Relaxed surfaces of SiHfAs (P4/nmm)

Miller indices refer to the conventional cell with roughly a = 3.6 Å, c = 8.0 Å. A slab's termination, or an adsorbate's site, needn't be the most stable one. Unless it was free, the lattice is the bulk crystal's, which may come from another functional.

A (001) slab (2 As, 2 Hf and 2 Si atoms), relaxed in r2SCAN:
6
Lattice="3.5855 0 0 0 3.5855 0 0 0 21.3315" pbc="T T F"
As 2.689 2.689 7.634
Hf 0.896 0.896 8.515
Si 2.689 0.896 10.666
Si 0.896 2.689 10.666
Hf 2.689 2.689 12.816
As 0.896 0.896 13.698

A (001) slab with H added as an adsorbate (4 As, 1 H, 4 Hf and 4 Si atoms), relaxed in r2SCAN with the first 8 atoms held:
13
Lattice="3.5855 3.5855 0 -3.5855 3.5855 0 0 0 21.3315" pbc="T T F"
As -0.896 2.689 6.384
As 2.689 2.689 6.384
Hf 0.896 0.896 7.265
Hf 0.896 4.482 7.265
Si -0.896 0.896 9.416
Si -2.689 2.689 9.416
Si 0.896 2.689 9.416
Si -0.896 4.482 9.416
Hf -0.896 2.689 11.569
Hf 2.689 2.689 11.569
As 0.896 4.482 12.529
As 0.896 0.896 12.56
H 0.896 0.896 14.068

A (001) slab with OH added as an adsorbate (4 As, 1 H, 4 Hf, 1 O and 4 Si atoms), relaxed in r2SCAN with the first 8 atoms held:
14
Lattice="3.5855 3.5855 0 -3.5855 3.5855 0 0 0 21.3315" pbc="T T F"
As -0.896 2.689 6.384
As 2.689 2.689 6.384
Hf 0.896 0.896 7.265
Hf 0.896 4.482 7.265
Si -0.896 0.896 9.416
Si -2.689 2.689 9.416
Si 0.896 2.689 9.416
Si -0.896 4.482 9.416
Hf -0.897 2.687 11.569
Hf 2.689 2.689 11.568
As 0.895 4.481 12.495
As 0.897 0.897 12.557
O 0.879 4.571 14.311
H 0.891 3.676 14.674

A (001) slab with OH added as an adsorbate (4 As, 1 H, 4 Hf, 1 O and 4 Si atoms), relaxed in r2SCAN with the first 8 atoms held:
14
Lattice="3.5855 3.5855 0 -3.5855 3.5855 0 0 0 21.3315" pbc="T T F"
As -0.896 2.689 6.384
As 2.689 2.689 6.384
Hf 0.896 0.896 7.265
Hf 0.896 4.482 7.265
Si -0.896 0.896 9.416
Si -2.689 2.689 9.416
Si 0.896 2.689 9.416
Si -0.896 4.482 9.416
Hf -0.9 2.693 11.541
Hf 2.681 2.697 11.738
As 0.893 0.899 12.313
As 0.892 4.486 12.351
O -0.841 6.219 13.797
H 2.21 3.168 14.389
